Relaxed surfaces of TeY5Se4 (R-3m)

Miller indices refer to the conventional cell with roughly a = 4.1 Å, c = 50.5 Å. A slab's termination, or an adsorbate's site, needn't be the most stable one. Unless it was free, the lattice is the bulk crystal's, which may come from another functional.

A (1 0 -1 10) slab (16 Se, 4 Te and 20 Y atoms), relaxed in r2SCAN+rVV10 with the first 20 atoms held:
40
Lattice="4.1058 0 0 0 20.6306 0 0 0 24.3728" pbc="T T F"
Y 2.053 10.68 10.56
Se 0 12.638 10.634
Te 0 8.374 10.731
Y 2.053 14.62 10.691
Se 0 16.669 10.701
Y 2.053 18.689 10.731
Se 0 0.079 10.761
Y 2.053 2.127 10.771
Se 0 4.11 10.828
Y 2.053 6.067 10.902
Y 0 12.723 13.471
Se 2.053 14.68 13.545
Y 0 0.101 13.642
Te 2.053 10.416 13.642
Y 0 16.663 13.601
Se 2.053 18.712 13.612
Se 2.053 2.121 13.672
Y 0 4.17 13.682
Se 2.053 6.153 13.738
Y 0 8.11 13.812
Se 2.053 10.603 7.521
Te 2.053 6.303 7.576
Se 2.053 14.657 7.644
Se 2.053 2.063 7.732
Se 2.053 18.686 7.689
Y 0 8.662 7.85
Y 0 12.557 7.934
Y 0 16.703 7.995
Y 0 0.051 8.052
Y 0 4.035 8.111
Y 2.053 14.755 16.262
Y 2.053 18.739 16.321
Y 2.053 2.087 16.378
Y 2.053 6.234 16.439
Y 2.053 10.128 16.523
Se 0 16.727 16.64
Se 0 0.104 16.684
Se 0 4.133 16.729
Te 0 12.487 16.797
Se 0 8.187 16.852

A (1 0 -1 13) slab (32 Se, 8 Te and 40 Y atoms), relaxed in r2SCAN+rVV10 with the first 34 atoms held:
80
Lattice="8.2117 0 0 -2.0529 22.8595 0 0 0 25.8064" pbc="T T F"
Se 0 21.039 10.915
Se 4.106 21.039 10.915
Y 2.053 19.066 11.112
Y 6.159 19.066 11.112
Se 0 17.033 11.362
Se 4.106 17.033 11.362
Y 2.053 15.025 11.59
Y 6.159 15.025 11.59
Se 0 13.017 11.817
Se 4.106 13.017 11.817
Y 2.053 10.984 12.068
Y 6.159 10.984 12.068
Se 0 9.01 12.264
Se 4.106 9.01 12.264
Y 2.053 7.059 12.44
Y 6.159 7.059 12.44
Te 0 4.793 12.903
Te 4.106 4.793 12.903
Y 2.053 2.528 13.366
Y 6.159 2.528 13.366
Se 0 0.577 13.542
Se 4.106 0.577 13.542
Y 0 21.462 13.738
Y 4.106 21.462 13.738
Se 2.053 19.429 13.989
Se 6.159 19.429 13.989
Y 0 17.422 14.217
Y 4.106 17.422 14.217
Se 2.053 15.414 14.444
Se 6.159 15.414 14.444
Y 0 13.381 14.695
Y 4.106 13.381 14.695
Se 2.053 11.407 14.891
Se 6.159 11.407 14.891
Te 6.155 22.601 7.547
Se 2.052 18.539 8.081
Se 6.159 18.586 8.185
Y 0.041 20.563 8.231
Y 4.062 20.56 8.231
Se 2.053 14.589 8.559
Se 6.159 14.609 8.581
Y 0.009 16.617 8.682
Y 4.097 16.619 8.682
Se 2.054 10.629 9.024
Se 6.158 10.628 9.026
Y -0.004 12.672 9.134
Y 4.11 12.673 9.134
Se 2.046 6.626 9.412
Se 6.165 6.626 9.41
Y 0 8.621 9.583
Y 4.107 8.612 9.588
Y 0.004 4.715 10.032
Y 4.102 4.747 10.033
Te 2.077 2.409 10.09
Te 6.136 2.416 10.093
Y -0.002 0.214 10.656
Y 4.11 0.173 10.73
Y -0.004 9.414 15.077
Y 4.107 9.373 15.151
Te 2.029 7.178 15.716
Te 6.181 7.171 15.714
Y 0.004 4.84 15.773
Y 4.102 4.872 15.775
Y -0.001 0.975 16.219
Y 4.105 0.966 16.223
Se 2.06 2.961 16.394
Se 6.152 2.961 16.396
Y 2.057 19.774 16.672
Y 6.155 19.773 16.672
Se -0.001 21.818 16.782
Se 4.107 21.818 16.78
Y 2.044 15.83 17.124
Y 6.168 15.828 17.124
Se 4.106 17.838 17.225
Se 0 17.857 17.248
Y 2.012 11.883 17.575
Y 6.202 11.887 17.576
Se 4.106 13.861 17.622
Se 0.001 13.908 17.726
Te 4.11 9.846 18.259

A (1 0 -1 13) slab (16 Se, 4 Te and 20 Y atoms), relaxed in r2SCAN+rVV10 with the first 14 atoms held:
40
Lattice="4.1058 0 0 -2.0529 22.8595 0 0 0 25.5557" pbc="T T F"
Y 0 3.794 10.982
Se 2.053 1.82 11.179
Y 2.053 22.729 11.354
Te 0 20.463 11.817
Y 2.053 18.197 12.28
Se 0 16.246 12.456
Y 2.053 14.272 12.652
Se 0 12.239 12.903
Y 2.053 10.231 13.131
Se 0 8.224 13.358
Y 2.053 6.19 13.609
Se 0 4.217 13.805
Y 2.053 2.266 13.981
Te 0 0 14.444
Se 0 7.285 7.709
Se 0 3.365 7.99
Y 2.053 5.473 8.081
Se 2.053 22.207 8.355
Y 2.053 1.321 8.528
Te 2.053 17.992 8.907
Y 0 20.336 8.912
Se 2.053 13.851 9.614
Y 0 15.844 9.77
Se 2.053 9.926 10.15
Y 0 11.911 10.236
Y 0 7.959 10.499
Se 2.053 5.866 10.779
Se 2.053 18.61 15.002
Y 0 20.63 15.124
Y 0 16.611 15.239
Y 0 12.553 15.566
Se 2.053 14.592 15.686
Y 0 8.618 16.022
Se 2.053 10.629 16.183
Y 0 4.693 16.476
Se 2.053 6.676 16.636
Te 2.053 2.537 17.299
Y 0 0.182 17.362
Y 2.053 19.286 17.657
Se 0 21.239 18.074

A (1 0 -1 13) slab (16 Se, 4 Te and 20 Y atoms), relaxed in r2SCAN+rVV10 with the first 17 atoms held:
40
Lattice="4.1058 0 0 -2.0529 22.8595 0 0 0 25.3433" pbc="T T F"
Y 0 0.131 10.74
Se 0 21.039 10.915
Y 2.053 19.066 11.112
Se 0 17.033 11.362
Y 2.053 15.025 11.59
Se 0 13.017 11.817
Y 2.053 10.984 12.068
Se 0 9.01 12.264
Y 2.053 7.059 12.44
Te 0 4.793 12.903
Y 2.053 2.528 13.366
Se 0 0.577 13.542
Y 0 21.462 13.738
Se 2.053 19.429 13.989
Y 0 17.422 14.217
Se 2.053 15.414 14.444
Y 0 13.381 14.695
Te 2.053 22.627 7.639
Se 2.053 18.516 8.149
Y 0 20.57 8.202
Se 2.053 14.569 8.575
Y 0 16.562 8.698
Se 2.053 10.606 9.017
Y 0 12.663 9.128
Se 2.053 6.602 9.425
Y 0 8.596 9.586
Y 0 4.702 10.039
Te 2.053 2.394 10.159
Se 2.053 11.373 14.805
Y 0 9.395 15.077
Y 0 4.869 15.778
Te 2.053 7.201 15.774
Y 0 0.978 16.214
Se 2.053 2.971 16.398
Y 2.053 19.78 16.664
Se 0 21.823 16.788
Y 2.053 15.782 17.133
Se 0 17.832 17.23
Y 2.053 11.876 17.464
Se 0 13.85 17.698

A (10-14) slab (12 Se, 3 Te and 15 Y atoms), relaxed in r2SCAN+rVV10:
30
Lattice="4.1058 0 0 0 17.539 0 0 0 27.785" pbc="T T F"
Y 0 17.309 7.991
Se 2.053 1.629 8.179
Y 0 3.124 9.457
Se 2.053 5.15 9.704
Te 0 15.559 10.279
Y 0 6.845 10.736
Y 2.053 0.316 10.904
Se 2.053 8.853 10.989
Se 0 2.08 12.025
Y 0 10.603 12.009
Se 2.053 12.542 12.403
Y 2.053 4.054 12.53
Y 0 14.407 13.091
Se 0 5.915 13.254
Y 2.053 7.808 13.892
Te 2.053 16.578 13.892
Se 0 9.702 14.531
Y 0 1.21 14.694
Y 2.053 11.563 15.255
Se 2.053 3.075 15.382
Y 0 5.014 15.776
Se 0 13.537 15.76
Se 2.053 6.764 16.796
Y 2.053 15.301 16.881
Y 0 8.772 17.049
Te 0 0.057 17.506
Se 2.053 10.466 18.081
Y 0 12.493 18.328
Se 2.053 13.988 19.606
Y 0 15.847 19.794

A (10-17) slab (16 Se, 4 Te and 20 Y atoms), relaxed in r2SCAN+rVV10 with the first 15 atoms held:
40
Lattice="4.1058 0 0 -2.0529 18.8143 0 0 0 27.7028" pbc="T T F"
Y 2.053 10.191 11.51
Se 0 12.182 11.853
Y 2.053 14.205 12.18
Se 0 16.155 12.542
Y 2.053 18.077 12.918
Te 2.053 1.568 13.106
Y 0 3.873 13.294
Se 2.053 5.796 13.67
Y 0 7.745 14.033
Se 2.053 9.768 14.36
Y 0 11.759 14.702
Se 2.053 13.75 15.044
Y 0 15.773 15.371
Se 2.053 17.723 15.733
Y 2.053 0.831 16.109
Se 2.053 6.761 7.774
Y 0 4.742 7.923
Se 2.053 10.653 8.506
Y 0 8.628 8.574
Y 0 12.55 9.18
Se 2.053 14.572 9.157
Te 2.053 18.725 9.71
Y 0 16.442 9.834
Y 2.053 2.278 9.951
Se 0 4.177 10.584
Y 2.053 6.182 10.712
Se 0 8.175 11.275
Te 0 3.13 16.203
Y 2.053 5.352 16.678
Se 0 7.348 16.833
Y 2.053 9.315 17.311
Se 0 11.367 17.622
Y 2.053 13.368 17.728
Se 0 15.293 18.394
Y 2.053 17.381 18.413
Y 0 2.433 19.031
Se 2.053 0.444 19.115
Y 0 6.95 19.569
Te 2.053 4.602 19.817
Se 2.053 8.746 20.064

A (10-17) slab (16 Se, 4 Te and 20 Y atoms), relaxed in r2SCAN+rVV10 with the first 15 atoms held:
40
Lattice="4.1058 0 0 -2.0529 18.8143 0 0 0 27.6894" pbc="T T F"
Se 0 5.064 11.531
Y 2.053 7.055 11.873
Se 0 9.046 12.215
Y 2.053 11.069 12.542
Se 0 13.019 12.905
Y 2.053 14.941 13.281
Te 0 17.246 13.469
Y 0 0.737 13.657
Se 2.053 2.66 14.033
Y 0 4.609 14.395
Se 2.053 6.632 14.722
Y 0 8.623 15.064
Se 2.053 10.614 15.407
Y 0 12.637 15.733
Se 2.053 14.587 16.096
Se 0 18.577 7.634
Se 2.053 3.665 8.124
Y 0 1.576 8.184
Y 0 5.54 8.865
Se 2.053 7.551 8.857
Y 0 9.442 9.542
Se 2.053 11.452 9.518
Te 2.053 15.58 10.094
Y 0 13.312 10.195
Y 0 17.911 10.332
Se 0 1.046 10.884
Y 2.053 3.078 11.078
Y 0 16.513 16.647
Te -2.053 18.811 16.573
Y 2.053 2.222 17.126
Se 0 4.203 17.12
Y 2.053 6.134 17.661
Se 0 8.209 18.025
Y 2.053 10.229 18.084
Se 0 12.165 18.754
Y 2.053 14.264 18.798
Y 2.053 18.137 19.435
Se 0 16.122 19.601
Y 0 3.75 19.822
Te 2.053 1.49 20.25

A (10-17) slab (32 Se, 8 Te and 40 Y atoms), relaxed in r2SCAN+rVV10 with the first 30 atoms held:
80
Lattice="4.1058 0 0 0 37.6285 0 0 0 28.0654" pbc="T T F"
Se 2.053 11.451 11.873
Se 0 30.265 11.873
Y 0 13.373 12.249
Y 2.053 32.188 12.249
Te 2.053 15.678 12.437
Te 0 34.493 12.437
Y 0 17.984 12.625
Y 2.053 36.798 12.625
Se 0 1.092 13.001
Se 2.053 19.906 13.001
Y 2.053 3.042 13.364
Y 0 21.856 13.364
Se 0 5.064 13.691
Se 2.053 23.878 13.691
Y 2.053 7.055 14.033
Y 0 25.87 14.033
Se 0 9.047 14.375
Se 2.053 27.861 14.375
Y 2.053 11.069 14.702
Y 0 29.883 14.702
Se 0 13.019 15.064
Se 2.053 31.833 15.064
Y 2.053 14.941 15.44
Y 0 33.756 15.44
Te 0 17.246 15.628
Te 2.053 36.061 15.628
Y 0 0.737 15.816
Y 2.053 19.552 15.816
Se 2.053 2.66 16.192
Se 0 21.474 16.192
Se 2.053 24.886 7.729
Se 0 6.148 8.028
Y 0 22.915 7.974
Se 0 10.031 8.418
Se 2.053 28.773 8.419
Y 2.053 7.979 8.525
Y 0 26.725 8.567
Te 0 14.167 8.981
Te 2.053 32.929 8.995
Y 2.053 11.868 9.178
Y 0 30.614 9.169
Y 2.053 16.416 9.634
Se 0 18.373 9.645
Y 0 35.194 9.628
Se 2.053 37.147 9.602
Y 2.053 20.343 10.154
Y 0 1.382 10.309
Se 2.053 3.449 10.431
Se 0 22.335 10.642
Y 0 5.455 10.723
Y 2.053 24.362 10.673
Se 2.053 7.464 11.238
Se 0 26.306 11.288
Y 0 9.549 11.38
Y 2.053 28.335 11.387
Y 0 4.59 16.679
Y 2.053 23.376 16.685
Se 2.053 6.619 16.777
Se 0 25.461 16.827
Y 2.053 27.47 17.342
Y 0 8.563 17.392
Se 2.053 10.59 17.424
Se 0 29.476 17.635
Y 2.053 31.543 17.757
Y 0 12.582 17.911
Se 2.053 14.552 18.421
Y 0 16.509 18.431
Y 2.053 35.36 18.438
Se 0 33.407 18.463
Y 2.053 2.311 18.896
Y 0 21.057 18.888
Te 2.053 18.758 19.084
Te 0 37.624 19.07
Y 2.053 6.2 19.498
Y 0 24.946 19.541
Se 0 4.152 19.646
Se 2.053 22.894 19.647
Se 2.053 26.777 20.038
Y 2.053 10.01 20.091
Se 0 8.039 20.336

A (1 0 -1 16) slab (20 Se, 5 Te and 25 Y atoms), relaxed in r2SCAN+rVV10 with the first 21 atoms held:
50
Lattice="4.1058 0 0 0 25.3924 0 0 0 28.7926" pbc="T T F"
Se 2.053 19.981 11.945
Te 0 5.311 12.379
Y 0 18.007 12.379
Se 2.053 16.034 12.813
Y 2.053 3.105 13.074
Y 0 14.038 13.273
Se 0 1.183 13.451
Se 2.053 12.095 13.672
Y 2.053 24.633 13.85
Y 0 10.173 14.049
Se 0 22.636 14.31
Te 2.053 7.967 14.744
Y 2.053 20.663 14.744
Se 0 18.69 15.178
Y 0 5.761 15.439
Y 2.053 16.693 15.637
Se 2.053 3.839 15.815
Se 0 14.751 16.037
Y 0 1.896 16.215
Y 2.053 12.828 16.413
Se 2.053 25.292 16.675
Te 0 25.05 7.555
Y 2.053 23.084 8.42
Se 0 21.052 8.498
Y 2.053 19.238 9.342
Se 0 17.213 9.41
Te 2.053 2.652 10.077
Y 2.053 15.373 10.185
Se 0 13.333 10.285
Y 0 0.568 10.44
Se 0 9.399 11.097
Y 2.053 11.407 11.053
Se 2.053 23.91 11.095
Y 0 21.838 11.39
Y 2.053 7.573 11.907
Te 0 10.7 17.349
Y 0 23.371 17.311
Se 2.053 21.359 17.442
Y 2.053 8.367 17.595
Y 0 19.433 18.108
Se 2.053 17.443 18.265
Y 2.053 4.506 18.441
Se 0 6.528 18.402
Y 0 15.585 18.864
Se 0 2.562 19.216
Y 2.053 0.486 19.327
Y 2.053 21.999 20.131
Se 0 24.056 20.216
Y 2.053 18.096 20.905
Se 0 20.134 21

A (1 0 -1 16) slab (20 Se, 5 Te and 25 Y atoms), relaxed in r2SCAN+rVV10:
50
Lattice="4.1058 0 0 0 25.3924 0 0 0 26.9016" pbc="T T F"
Se 0 13.282 7.725
Y 0 0.609 8.16
Te 0 9.18 8.155
Se 2.053 24.012 8.178
Y 2.053 11.513 8.264
Se 2.053 20.196 9.064
Y 0 22.228 9.123
Se 0 5.21 9.399
Y 2.053 7.24 9.365
Se 2.053 16.328 9.814
Y 2.053 3.275 10.03
Y 0 18.353 9.977
Y 0 14.416 10.317
Se 0 1.388 10.777
Y 2.053 24.773 11.045
Te 2.053 12.156 11.139
Y 0 9.766 11.282
Se 0 22.887 11.846
Y 2.053 20.825 11.948
Se 2.053 7.99 12.085
Y 0 6.017 12.215
Y 2.053 16.981 12.659
Se 0 18.966 12.746
Se 2.053 4.043 12.89
Y 0 2.074 13.451
Te 0 14.77 13.451
Se 2.053 0.105 14.011
Se 0 10.574 14.156
Y 2.053 12.559 14.243
Y 0 23.523 14.687
Se 2.053 21.551 14.817
Y 2.053 8.715 14.953
Se 0 6.653 15.056
Y 0 19.774 15.619
Te 2.053 17.384 15.762
Y 2.053 4.767 15.856
Se 0 2.759 16.125
Y 0 15.124 16.584
Y 2.053 0.873 16.872
Y 0 11.188 16.925
Se 2.053 13.212 17.088
Y 2.053 22.3 17.537
Se 0 24.331 17.503
Y 0 7.312 17.779
Se 2.053 9.345 17.837
Y 2.053 18.027 18.637
Y 0 3.539 18.742
Se 2.053 5.528 18.724
Te 0 20.36 18.747
Se 0 16.258 19.177

A (1 0 -1 16) slab (32 Se, 8 Te and 40 Y atoms), relaxed in r2SCAN+rVV10:
80
Lattice="4.1058 0 0 0 25.3924 0 0 0 33.9954" pbc="T T F"
Se 0 13.171 7.616
Se 2.053 24.054 8.096
Te 0 9.087 8.195
Y 2.053 11.402 8.204
Y 0 0.647 8.27
Se 2.053 20.228 9.029
Y 0 22.29 9.051
Y 2.053 7.198 9.464
Se 0 5.193 9.599
Se 2.053 16.306 9.753
Y 0 18.325 9.829
Y 2.053 3.27 10.213
Y 0 14.354 10.162
Se 0 1.389 10.931
Y 2.053 24.756 10.991
Te 2.053 12.117 11.051
Y 0 9.77 11.335
Se 0 22.872 11.769
Y 2.053 20.844 11.95
Se 2.053 7.959 12.122
Y 0 6 12.455
Se 0 18.942 12.501
Y 2.053 16.987 12.635
Se 2.053 4.043 13.018
Te 0 14.747 13.266
Y 0 2.124 13.634
Se 2.053 0.122 13.98
Y 2.053 12.558 14.098
Se 0 10.581 14.26
Y 0 23.545 14.532
Se 2.053 21.558 14.848
Y 2.053 8.655 14.853
Y 0 19.618 15.188
Se 0 6.687 15.327
Y 2.053 4.746 15.838
Te 2.053 17.383 15.753
Y 0 15.14 16.342
Se 0 2.773 16.387
Se 2.053 13.263 16.775
Y 2.053 0.767 16.885
Y 0 11.348 17.111
Se 0 24.244 17.22
Se 2.053 9.341 17.609
Y 2.053 22.367 17.653
Y 0 7.368 18.158
Te 0 20.124 18.242
Se 2.053 5.427 18.669
Y 2.053 17.889 18.807
Y 0 3.459 19.143
Se 0 15.949 19.147
Y 2.053 13.962 19.463
Se 2.053 1.534 19.736
Y 0 24.949 19.897
Se 0 11.993 20.015
Y 2.053 9.99 20.362
Te 2.053 22.76 20.729
Se 0 8.072 20.977
Y 0 20.52 21.36
Y 2.053 6.114 21.54
Se 2.053 18.565 21.494
Se 0 4.156 21.873
Y 0 16.663 22.046
Se 2.053 14.635 22.227
Y 2.053 2.344 22.66
Te 0 -0.002 22.944
Y 0 12.75 23.004
Se 2.053 10.726 23.064
Y 0 8.845 23.782
Y 2.053 23.153 23.834
Y 2.053 19.182 24.166
Se 0 21.201 24.242
Se 2.053 6.922 24.397
Y 0 4.916 24.531
Y 2.053 15.217 24.944
Se 0 17.279 24.966
Y 2.053 11.468 25.725
Y 0 0.713 25.791
Te 2.053 3.027 25.801
Se 0 13.453 25.899
Se 2.053 24.336 26.379

A (01-12) slab (12 Se, 3 Te and 15 Y atoms), relaxed in r2SCAN+rVV10:
30
Lattice="4.1058 0 0 0 17.0517 0 0 0 28.0233" pbc="T T F"
Se 0 12.803 7.762
Y 2.053 14.115 9.079
Se 0 5.995 9.23
Y 0 10.908 9.817
Te 0 16.164 10.221
Y 2.053 7.47 10.387
Y 0 4.055 11.229
Se 2.053 12.357 11.197
Y 2.053 0.77 11.881
Se 0 8.955 11.92
Y 0 13.87 12.498
Se 2.053 5.578 12.59
Y 2.053 10.5 13.323
Se 0 2.102 13.363
Y 0 7.043 14.012
Te 2.053 15.569 14.012
Y 2.053 3.586 14.701
Se 0 11.984 14.661
Se 2.053 8.508 15.434
Y 0 0.216 15.525
Se 0 5.131 16.104
Y 2.053 13.315 16.142
Se 2.053 1.729 16.826
Y 0 10.031 16.794
Y 2.053 6.616 17.636
Te 0 14.973 17.803
Y 0 3.178 18.206
Se 0 8.091 18.794
Y 2.053 17.022 18.944
Se 0 1.283 20.262

A (1 0 -1 19) slab (40 Se, 10 Te and 50 Y atoms), relaxed in r2SCAN+rVV10:
100
Lattice="8.2117 0 0 -2.0529 28.1475 0 0 0 25.9658" pbc="T T F"
Te 6.16 27.779 7.426
Se 6.167 6.744 8.039
Se 2.044 6.746 8.052
Se -0.007 17.162 8.216
Se 4.112 17.162 8.216
Y -0.002 8.779 8.254
Y 4.107 8.775 8.257
Y 0.04 25.965 8.58
Y 4.066 25.966 8.579
Se 2.053 23.944 8.76
Se 6.158 24.032 8.945
Y 2.053 15.466 8.978
Y 6.159 15.468 9.008
Y -0.004 5.038 9.088
Y 4.109 5.08 9.094
Te 6.123 2.745 9.288
Te 2.088 2.75 9.291
Se 0 13.443 9.374
Se 4.106 13.444 9.375
Y 4.088 22.25 9.905
Y 0.017 22.25 9.905
Se 2.053 20.265 10.112
Se 6.159 20.292 10.132
Y 2.054 11.545 10.174
Y 6.158 11.55 10.171
Y 4.106 0.645 10.415
Y -0.001 0.723 10.353
Y 6.158 7.719 10.845
Y 0 18.391 10.76
Y 4.105 18.391 10.76
Y 2.053 7.728 10.855
Se -0.004 9.74 10.92
Se 4.109 9.741 10.924
Se -0.037 26.95 11.131
Se 4.142 26.948 11.132
Se 2.053 16.412 11.546
Se 6.158 16.423 11.592
Y 2.052 25.003 11.605
Y 6.16 25.004 11.706
Te 0 5.735 11.99
Te 4.105 5.732 12.003
Y 0.011 14.404 12.205
Y 4.095 14.403 12.205
Y 2.046 3.475 12.35
Y 6.166 3.474 12.345
Se 0.002 23.141 12.504
Se 4.104 23.141 12.504
Se 2.053 12.547 12.857
Se 6.159 12.561 12.864
Y 2.053 21.185 12.973
Y 6.159 21.187 12.993
Se 0 1.677 13.108
Se 4.106 1.664 13.102
Se -0.002 19.231 13.461
Se 4.108 19.231 13.462
Y 0.007 10.749 13.616
Y 4.099 10.75 13.62
Y -0.011 27.968 13.761
Y 4.117 27.969 13.761
Te 2.053 8.489 13.975
Te 6.159 8.492 13.963
Y 2.052 17.368 14.26
Y 6.16 17.369 14.361
Se 2.053 25.948 14.374
Se 6.159 25.96 14.42
Se 0.037 15.422 14.834
Se 4.07 15.423 14.834
Se 2.056 4.484 15.046
Se 6.156 4.483 15.042
Y 0 6.496 15.111
Y 4.106 6.505 15.121
Y 0 23.98 15.206
Y 4.107 23.981 15.206
Y 2.054 13.502 15.613
Y 6.159 13.58 15.55
Y -0.001 2.679 15.792
Y 4.107 2.675 15.795
Se 2.053 22.08 15.834
Se 6.159 22.106 15.854
Y -0.017 20.122 16.061
Y 4.123 20.122 16.061
Se 2.053 0.781 16.591
Se 6.159 0.78 16.591
Te -0.035 11.474 16.675
Te 4.142 11.479 16.678
Y 6.155 9.144 16.871
Y 2.057 9.187 16.878
Se 2.053 18.34 17.021
Y 2.053 26.903 16.958
Y 6.159 26.905 16.988
Se 6.158 18.428 17.205
Y -0.04 16.407 17.386
Y 4.145 16.406 17.386
Y 2.055 5.446 17.712
Y 6.157 5.449 17.709
Se 0.007 25.21 17.75
Se 4.099 25.21 17.75
Se 0.009 7.478 17.913
Se 4.097 7.48 17.927
Te 2.052 14.593 18.54
